Relaxed surfaces of KBi2Ir8Ga6 (P4/mmm)

Miller indices refer to the conventional cell with roughly a = 4.2 Å, c = 17.0 Å. A slab's termination, or an adsorbate's site, needn't be the most stable one. Unless it was free, the lattice is the bulk crystal's, which may come from another functional.

A (101) slab (6 Bi, 18 Ga, 24 Ir and 3 K atoms), relaxed in r2SCAN with the first 21 atoms held:
51
Lattice="4.2067 0 0 0 17.5951 0 0 0 28.3979" pbc="T T F"
Ir 2.103 2.839 11.865
Ir 0 12.242 12.014
Ga 0 4.178 12.194
Bi 2.103 14.007 12.448
Ir 2.103 5.808 12.596
Ga 0 7.289 12.96
Ir 2.103 8.77 13.325
Bi 2.103 0.571 13.472
Ga 0 10.4 13.727
Ir 0 2.336 13.907
Ir 2.103 11.739 14.056
Ga 2.103 3.779 14.262
Ir 0 5.305 14.638
Ga 2.103 6.786 15.003
K 0 15.584 15.003
Ir 0 8.267 15.367
Ga 2.103 9.793 15.743
Ir 2.103 1.833 15.949
Ir 0 11.236 16.099
Ga 0 3.172 16.279
Bi 2.103 13.001 16.533
Ga 0 5.478 7.927
Ir 2.103 4.151 7.975
Ir 2.103 6.917 8.595
Ga 0 8.413 8.595
Bi 2.103 1.698 9.338
Ir 2.103 9.73 9.288
Ga 0 11.316 9.396
K 0 15.043 9.461
Ir 0 3.458 9.795
Ir 2.103 12.491 10.086
Ga 2.103 4.906 10.244
Ir 0 6.362 10.627
Ga 2.103 7.829 10.899
Ir 0 9.264 11.352
Ga 2.103 10.702 11.683
Ir 2.103 4.796 16.609
Ga 0 6.246 17.017
Ir 2.103 7.755 17.343
Ga 0 9.311 17.753
Bi 2.103 17.348 17.781
Ir 0 1.517 18.051
Ir 2.103 10.711 18.155
Ir 0 4.319 18.607
Ga 2.103 2.844 18.679
Ga 2.103 5.634 19.327
Ir 0 7.134 19.309
K 0 13.665 19.263
Ga 2.103 8.371 20.069
Ir 0 9.823 20.108
Bi 2.103 11.366 20.894

A (113) slab (8 Bi, 24 Ga, 32 Ir and 4 K atoms), relaxed in r2SCAN with the first 26 atoms held:
68
Lattice="5.9492 0 0 2.9746 19.275 0 0 0 26.1064" pbc="T T F"
Ir 1.487 9.568 11.22
Ir 4.462 9.568 11.22
Ga 2.975 0.6 11.57
Ga 5.949 0.696 11.62
K 2.975 13.766 11.735
Ga 2.975 7.562 11.85
Ga 5.949 7.658 11.9
Ir 4.462 17.964 12.25
Ir 7.436 17.964 12.25
Ir 1.487 5.481 12.441
Ir 4.462 5.481 12.441
Bi 5.949 15.665 12.726
Ga 2.975 3.44 13.053
Ga 5.949 3.44 13.053
Bi 2.975 10.491 13.38
Ir 1.487 1.4 13.666
Ir 4.462 1.4 13.666
Ir 1.487 8.191 13.857
Ir 4.462 8.191 13.857
Ga 2.975 18.498 14.206
Ga 5.949 18.593 14.256
K 5.949 12.389 14.371
Ga 5.949 6.185 14.487
Ga 2.975 6.28 14.537
Ir 4.462 16.587 14.886
Ir 7.436 16.587 14.886
Bi 2.974 12.601 7.742
K 5.949 17.128 7.895
Ga 5.949 5.91 7.952
Ir 1.542 4.029 8.558
Ir 4.407 4.029 8.558
Ga 2.975 1.944 8.659
Ga 5.949 2.049 8.672
Ir 4.626 10.851 8.766
Ir 7.272 10.85 8.766
Ga 5.949 8.73 8.994
Ga 2.975 8.977 9.154
Ir 1.434 0.234 9.648
Ir 4.515 0.234 9.648
Ir 1.5 6.908 9.815
Ir 4.449 6.909 9.814
Bi 2.975 17.124 10.008
Ga 5.949 4.815 10.44
Ga 2.975 4.881 10.38
Bi 5.949 11.872 10.87
Ir 1.499 2.786 11.098
Ir 4.45 2.786 11.098
Ir 1.489 4.104 15.005
Ir 4.461 4.104 15.005
Bi 2.975 14.309 15.259
Ga 5.949 1.98 15.725
Ga 2.975 2.105 15.667
Bi 5.949 9.002 16.117
Ir 4.489 19.264 16.3
Ir 7.409 19.264 16.301
Ir 1.474 6.655 16.468
Ir 4.475 6.655 16.468
Ga 5.949 17.164 16.915
Ga 2.975 17.521 17.204
Ga 2.975 4.826 17.418
Ir 4.273 15.364 17.379
Ir 7.626 15.364 17.379
Ir 1.442 2.842 17.544
Ir 4.507 2.842 17.544
Ga 5.949 4.917 17.45
Ga 2.975 0.954 18.169
K 2.974 8.944 18.328
Bi 5.949 13.693 18.478

A (102) slab (6 Bi, 18 Ga, 24 Ir and 3 K atoms), relaxed in r2SCAN with the first 26 atoms held:
51
Lattice="4.2067 0 0 0 19.0441 0 0 0 29.8474" pbc="T T F"
Ir 0 0.764 12.357
Ga 0 5.805 12.495
K 0 15.327 12.495
Ir 0 10.846 12.633
Ga 2.103 2.098 13.014
Ir 2.103 7.173 13.169
Bi 2.103 12.477 13.436
Ir 0 3.508 13.708
Ga 0 8.68 13.91
Ir 2.103 18.879 14.244
Ga 2.103 4.876 14.382
Ir 2.103 9.917 14.52
Ga 0 1.072 14.853
Ir 0 6.244 15.055
Bi 2.103 16.319 15.328
Ir 2.103 2.579 15.595
Ga 2.103 7.654 15.75
Ir 0 17.95 16.131
Ga 0 3.947 16.269
K 0 13.469 16.269
Ir 0 8.987 16.407
Ga 2.103 0.239 16.788
Ir 2.103 5.315 16.942
Bi 2.103 10.618 17.21
Ir 0 1.649 17.482
Ga 0 6.821 17.684
Bi 2.103 1.878 7.596
Ir 0 3.157 8.753
K 0 18.538 8.802
Ga 2.103 4.551 9.079
Ir 0 5.58 10.085
Ir 2.103 1.767 10.443
Ga 2.103 7.034 10.421
Ga 0 3.015 11.153
Ir 0 8.152 11.428
Bi 2.103 18.219 11.527
Ga 2.103 9.629 11.734
Ir 2.103 4.44 11.87
Ir 2.103 17.214 17.962
Ga 2.103 2.95 18.16
Ir 2.103 8.033 18.299
Ir 0 4.329 18.738
Ga 0 18.219 18.87
Ir 2.103 0.717 19.318
Ga 2.103 5.66 19.431
Ir 0 6.947 20.188
Ga 0 1.894 20.258
Ir 2.103 3.338 20.606
Bi 2.103 8.552 21.026
Ga 0 4.563 21.608
Ir 2.103 5.865 21.817

A (201) slab (10 Bi, 30 Ga, 40 Ir and 5 K atoms), relaxed in r2SCAN with the first 32 atoms held:
85
Lattice="4.2067 0 0 0 34.4276 0 0 0 25.7363" pbc="T T F"
Ga 2.103 8.221 10.911
Ga 0 25.435 10.911
Ir 0 9.735 11.098
Ir 2.103 26.949 11.098
Ga 2.103 11.295 11.29
Ga 0 28.615 11.303
Ir 0 12.77 11.471
Ir 2.103 29.984 11.471
Bi 2.103 14.574 11.694
K 0 33.914 11.955
Bi 2.103 18.825 12.217
Ir 2.103 3.416 12.439
Ir 0 20.629 12.439
Ga 0 4.784 12.607
Ga 2.103 22.105 12.621
Ir 2.103 6.451 12.813
Ir 0 23.665 12.813
Ga 0 7.964 12.999
Ga 2.103 25.178 12.999
Ir 2.103 9.478 13.185
Ir 0 26.692 13.185
Ga 0 11.145 13.391
Ga 2.103 28.252 13.377
Ir 2.103 12.513 13.559
Ir 0 29.727 13.559
Bi 2.103 31.531 13.781
K 0 16.443 14.043
Bi 2.103 1.354 14.304
Ir 0 3.159 14.527
Ir 2.103 20.372 14.527
Ga 2.103 4.634 14.708
Ga 0 21.741 14.695
K 0 2.35 6.929
Bi 2.103 19.549 8.051
Ga 0 5.635 8.199
Ga 2.103 22.831 8.194
Ir 0 21.363 8.336
Ir 2.103 4.294 8.414
Ga 0 8.584 8.493
Ga 2.103 25.706 8.538
Ir 2.103 7.12 8.701
K 0 15.362 8.657
Ir 0 24.211 8.749
Ga 2.103 28.559 8.823
Ga 0 11.573 8.987
Ir 2.103 9.958 9.069
Ir 0 27.119 9.079
Ir 0 29.944 9.305
Bi 2.103 31.725 9.341
Ir 2.103 12.847 9.491
Bi 2.103 1.991 10.02
Ir 0 3.784 10.298
Ir 2.103 20.929 10.386
Ga 2.103 5.285 10.593
Ga 0 22.342 10.556
Ir 0 6.743 10.783
Ir 2.103 23.928 10.791
Ir 0 6.176 14.838
Ir 2.103 23.394 14.833
Ga 2.103 7.647 15.105
Ga 0 24.887 15.061
Ir 0 9.144 15.213
Ir 2.103 26.416 15.208
Ga 2.103 10.637 15.409
Ga 0 28.009 15.427
Ir 0 12.122 15.693
Ir 2.103 29.449 15.655
Bi 2.103 13.894 16.013
K 0 32.704 16.441
Ir 2.103 3.069 16.494
Bi 2.103 18.549 16.598
Ir 0 20.321 16.644
Ir 2.103 5.925 16.922
Ir 0 23.168 16.871
Ga 0 4.31 17.014
Ga 2.103 21.723 17.121
Ir 0 26.055 17.231
Ir 2.103 8.82 17.284
Ga 0 7.333 17.424
Ga 2.103 24.566 17.435
Ir 2.103 11.615 17.59
Ir 0 28.828 17.696
Ga 0 10.321 17.81
Ga 2.103 27.381 17.835
Bi 2.103 30.485 18.253

A (203) slab (12 Bi, 36 Ga, 48 Ir and 6 K atoms), relaxed in r2SCAN with the first 61 atoms held:
102
Lattice="4.2067 0 0 0 36.4257 0 0 0 31.2041" pbc="T T F"
Bi 2.103 13.289 12.215
Ir 0 1.528 12.356
Ir 2.103 19.741 12.356
Ir 2.103 7.986 12.499
Ir 0 26.199 12.499
Ga 0 21.034 12.834
Ga 2.103 2.922 12.871
Ga 2.103 27.674 13.044
K 0 33.511 12.957
Ga 0 9.562 13.081
Ir 0 4.397 13.416
Ir 2.103 22.61 13.416
Ir 2.103 10.855 13.559
Ir 0 29.068 13.559
Bi 2.103 17.307 13.699
Ga 2.103 5.827 13.944
Ga 0 24.04 13.944
Bi 2.103 30.773 14.188
Ir 2.103 0.799 14.329
Ir 0 19.012 14.329
Ir 0 7.258 14.472
Ir 2.103 25.47 14.472
Ga 0 2.093 14.807
Ga 2.103 20.406 14.844
K 0 14.569 14.93
Ga 2.103 8.732 15.017
Ga 0 27.046 15.054
Ir 2.103 3.668 15.389
Ir 0 21.881 15.389
Ir 0 10.126 15.532
Ir 2.103 28.339 15.532
Bi 2.103 34.791 15.672
Ga 0 5.098 15.917
Ga 2.103 23.311 15.917
Bi 2.103 11.832 16.162
Ir 0 0.07 16.302
Ir 2.103 18.283 16.302
Ir 2.103 6.529 16.445
Ir 0 24.742 16.445
Ga 2.103 1.465 16.817
Ga 0 19.577 16.78
K 0 32.053 16.903
Ga 0 8.104 17.027
Ga 2.103 26.216 16.99
Ir 0 2.939 17.362
Ir 2.103 21.152 17.362
Ir 2.103 9.398 17.505
Ir 0 27.611 17.505
Bi 2.103 15.849 17.645
Ga 2.103 4.37 17.89
Ga 0 22.583 17.89
Bi 2.103 29.316 18.135
Ir 0 17.555 18.275
Ir 2.103 35.767 18.275
Ir 0 5.8 18.418
Ir 2.103 24.013 18.418
Ga 0 0.635 18.753
Ga 2.103 18.949 18.79
K 0 13.112 18.877
Ga 2.103 7.274 18.963
Ga 0 25.588 19
Bi 2.103 2.177 7.477
Ir 0 3.518 8.541
Ga 2.103 4.945 8.741
K 0 36.338 8.944
Ir 0 6.074 9.63
Bi 2.103 19.407 9.574
Ga 2.103 7.564 9.782
Ir 2.103 2.344 10.349
Ir 0 20.914 10.454
Ga 2.103 22.352 10.63
Ir 0 8.791 10.655
Ga 2.103 10.288 10.807
Ga 0 3.66 10.942
K 0 16.915 10.896
Ir 2.103 5.154 11.505
Ir 0 23.478 11.542
Ir 0 11.541 11.614
Ga 2.103 24.972 11.687
Bi 2.103 36.294 11.686
Ga 0 6.624 12.002
Ir 2.103 2.236 19.249
Ir 0 20.413 19.257
Ir 0 8.609 19.516
Ir 2.103 26.857 19.484
Ga 2.103 21.779 19.866
Ga 0 3.505 20.083
Bi 2.103 10.252 20.235
Ir 2.103 17.013 20.171
Ir 2.103 4.992 20.305
Ir 0 23.208 20.303
Ga 2.103 24.609 20.856
Ga 0 18.11 20.967
Ga 0 6.345 21.168
Ir 2.103 19.691 21.244
Ir 2.103 7.654 21.29
Ir 0 25.969 21.475
Ga 0 20.944 22.053
Bi 2.103 27.654 22.142
Ir 2.103 22.421 22.258
Ga 0 23.745 23.127
Ir 2.103 25.063 23.207

A (201) slab (10 Bi, 30 Ga, 40 Ir and 5 K atoms), relaxed in r2SCAN with the first 35 atoms held:
85
Lattice="4.2067 0 0 0 34.4276 0 0 0 27.3401" pbc="T T F"
K 0 33.914 11.471
Bi 2.103 18.825 11.733
Ir 2.103 3.416 11.955
Ir 0 20.629 11.955
Ga 0 4.784 12.124
Ga 2.103 22.105 12.137
Ir 2.103 6.451 12.329
Ir 0 23.665 12.329
Ga 0 7.964 12.515
Ga 2.103 25.178 12.515
Ir 2.103 9.478 12.702
Ir 0 26.692 12.702
Ga 0 11.145 12.907
Ga 2.103 28.252 12.894
Ir 2.103 12.513 13.075
Ir 0 29.727 13.075
Bi 2.103 31.531 13.297
K 0 16.443 13.559
Bi 2.103 1.354 13.821
Ir 0 3.159 14.043
Ir 2.103 20.372 14.043
Ga 2.103 4.634 14.224
Ga 0 21.741 14.211
Ir 0 6.194 14.416
Ir 2.103 23.408 14.416
Ga 2.103 7.707 14.603
Ga 0 24.921 14.603
Ir 0 9.221 14.789
Ir 2.103 26.435 14.789
Ga 2.103 10.781 14.981
Ga 0 28.101 14.994
Ir 0 12.256 15.163
Ir 2.103 29.47 15.163
Bi 2.103 14.06 15.385
K 0 33.4 15.647
Ga 0 5.531 7.716
Ir 2.103 4.226 7.934
Ga 0 8.507 8.068
Ir 2.103 7.03 8.224
Ga 0 11.478 8.44
Ir 2.103 9.902 8.572
K 0 19.051 8.62
Ir 2.103 12.693 8.969
Bi 2.103 1.975 9.541
Ir 0 3.759 9.834
Ga 0 22.452 9.818
Ir 2.103 21.099 10.007
Ga 2.103 5.251 10.099
Ga 0 25.471 10.148
Ir 0 6.738 10.31
Ir 2.103 23.988 10.304
Ga 2.103 8.223 10.405
Ga 0 28.519 10.603
Ir 0 9.687 10.673
Ir 2.103 26.886 10.671
Ga 2.103 11.176 10.826
Ir 0 12.684 10.925
Bi 2.103 14.491 11.063
Ir 2.103 29.787 11.097
Ir 2.103 2.914 16.111
Bi 2.103 18.622 16.19
Ir 0 20.382 16.194
Ga 0 4.329 16.287
Ir 2.103 5.936 16.434
Ir 0 23.22 16.423
Ga 0 7.423 16.671
Ga 2.103 21.768 16.664
Ir 2.103 8.955 16.812
Ir 0 26.133 16.782
Ga 0 10.545 17.037
Ga 2.103 24.632 16.965
Ir 0 28.934 17.243
Ir 2.103 11.981 17.268
Ga 2.103 27.471 17.379
Bi 2.103 30.638 17.657
K 0 15.043 18.019
Bi 2.103 1.063 18.133
Ir 0 2.858 18.222
Ir 0 5.699 18.482
Ga 2.103 4.241 18.719
Ir 0 8.57 18.842
Ga 2.103 7.084 19.049
Ir 0 11.338 19.314
Ga 2.103 9.888 19.444
Bi 2.103 12.965 19.907
